Relaxed point defects in Hg3BeS4 (I-42m)

Each is one defect in a periodic cell, named by the atoms that it adds and removes. Nearby atoms may have rearranged, and its site needn't be the most stable one. Unless it was free, the lattice is the bulk crystal's, which may come from another functional.

Na in place of one Hg atom (Be6Hg17NaS24, charge -1), relaxed in r2SCAN:
48
Lattice="2.8306 -8.4918 -5.595 2.8306 8.4918 -5.595 8.4918 -2.8306 5.595" pbc="T T T"
Hg 5.679 -2.828 -8.486
Hg 8.452 -0.07 -8.431
S 6.886 1.224 -6.861
S 6.935 -4.374 -6.827
S 4.455 -1.232 -6.848
S 10.139 -1.176 -6.844
S 4.471 4.417 -6.828
Hg 8.551 -2.78 -5.667
Be 5.717 -5.609 -5.618
Be 5.677 0.011 -5.602
Be 11.303 0.052 -5.536
Be 5.693 5.624 -5.547
S 6.877 -6.872 -4.357
S 4.453 -4.416 -4.389
S 10.089 -4.439 -4.373
S 6.892 -1.227 -4.38
S 12.485 -1.184 -4.373
S 4.427 1.211 -4.391
S 10.063 1.274 -4.359
S 6.91 4.395 -4.352
S 4.473 6.838 -4.405
Hg 2.801 -5.689 -2.879
Hg 8.498 -5.673 -2.822
Hg 5.669 -2.844 -2.801
Hg 11.352 -2.818 -2.834
Hg 2.783 0.035 -2.782
Hg 8.498 -0.019 -2.804
Hg 5.635 2.792 -2.79
Hg 8.537 5.59 -2.761
Hg 11.278 2.844 -2.713
S 9.713 -7.25 -1.215
S 7.288 -4.049 -1.227
S 4.045 -1.638 -1.238
S 9.717 -1.621 -1.214
S 7.225 1.545 -1.209
S 1.691 1.661 -1.217
S 9.668 4.005 -1.184
Hg 5.65 -5.657 -0.032
Hg 11.325 -5.641 -0.041
Be 8.494 -2.826 0.044
Na 0.008 0.026 -0.017
Hg 5.603 -0.031 -0.012
Hg 11.316 0.024 -0.041
Be 8.458 2.8 -0.01
S 9.679 1.575 1.233
S 9.711 -4.075 1.257
S 7.259 -1.605 1.255
Hg 8.529 -0.058 2.865

Na in place of one Hg atom (Be6Hg17NaS24, charge +1), relaxed in r2SCAN:
48
Lattice="2.8306 -8.4918 -5.595 2.8306 8.4918 -5.595 8.4918 -2.8306 5.595" pbc="T T T"
Hg 5.661 -2.861 -8.555
S 4.516 -1.221 -6.909
S 10.104 -1.03 -6.885
S 6.923 -4.358 -6.846
S 6.923 1.249 -6.847
S 4.413 4.365 -6.733
Hg 8.413 -2.598 -5.928
Hg 2.948 -2.765 -5.689
Be 5.734 -5.57 -5.593
Be 5.696 0.019 -5.618
Be 5.674 5.621 -5.532
S 10.464 -4.233 -4.83
S 6.97 -6.872 -4.44
S 4.453 -4.418 -4.378
S 6.891 -1.212 -4.392
S 12.507 -1.102 -4.368
S 4.463 1.199 -4.385
S 4.429 6.841 -4.443
S 10.034 1.33 -4.347
S 6.851 4.383 -4.304
Hg 5.516 -8.47 -2.978
Hg 5.638 -2.792 -2.86
Hg 2.854 -5.691 -2.833
Hg 11.446 -2.722 -2.801
Hg 8.55 -0.089 -2.837
Hg 8.367 5.72 -2.794
Hg 2.869 0.08 -2.71
Hg 5.621 2.753 -2.728
Hg 8.159 -5.905 -2.54
S 9.765 -7.216 -1.172
S 7.251 -4.005 -1.219
S 4.033 -1.683 -1.223
S 9.695 -1.699 -1.245
S 7.198 1.396 -1.238
S 1.731 1.642 -1.145
S 9.134 4.233 -0.696
Na 11.297 -11.276 -0.016
Hg 5.597 -5.579 -0.008
Hg 5.681 -0.217 0.002
Hg 11.27 -0.135 0.018
Be 8.416 2.427 0.031
Be 8.472 -8.387 0.082
Be 8.509 -2.887 0.063
S 9.812 -4.041 1.252
S 7.307 -1.697 1.344
S 9.679 1.425 1.285
Hg 8.9 -5.913 2.586
Hg 8.527 -0.145 2.972

One interstitial Na atom (Be6Hg18NaS24, charge +1), loosely relaxed in r2SCAN:
49
Lattice="2.8306 -8.4918 -5.595 2.8306 8.4918 -5.595 8.4918 -2.8306 5.595" pbc="T T T"
Hg 5.616 -0.062 -11.084
Hg 5.636 -2.828 -8.372
Hg 5.664 2.818 -8.376
S 6.882 -4.407 -6.773
S 4.444 -1.207 -6.799
S 10.134 -1.209 -6.814
S 6.908 1.204 -6.846
S 4.451 4.435 -6.796
Hg 8.549 -2.816 -5.66
Be 5.687 0.023 -5.579
Be 5.737 -5.66 -5.501
Hg 8.397 2.781 -5.522
Be 5.639 5.65 -5.519
S 4.392 -4.467 -4.408
S 6.911 -1.214 -4.373
S 12.551 -1.211 -4.356
S 4.461 1.275 -4.388
S 10.138 1.267 -4.386
S 7.011 -6.875 -4.35
S 10.064 -4.457 -4.318
S 6.891 4.463 -4.314
S 4.444 6.88 -4.309
Hg 2.814 -0.007 -2.99
Hg 5.648 -2.871 -2.949
Hg 8.603 -0.061 -2.875
Hg 5.744 -8.475 -2.828
Hg 11.334 -2.851 -2.797
Hg 5.59 2.902 -2.788
Hg 11.331 2.826 -2.745
Hg 8.163 -5.395 -2.611
S 9.715 -7.27 -1.326
S 3.955 -1.694 -1.326
S 7.305 1.616 -1.285
S 9.737 -1.601 -1.213
S 9.697 4.09 -1.248
S 7.103 -3.884 -1.06
S 1.793 1.43 -1.071
Hg 5.588 -0.074 -0.678
Hg 11.286 -5.671 -0.139
Be 8.539 -8.453 -0.01
Hg 11.285 0.055 -0.04
Be 8.561 2.909 0.035
Be 8.502 -2.744 0.083
S 9.674 -4.09 1.2
S 7.306 -1.468 1.241
S 9.688 1.588 1.29
Na 6.918 1.255 1.489
Hg 5.701 -2.728 2.722
Hg 8.719 -0.316 3.049
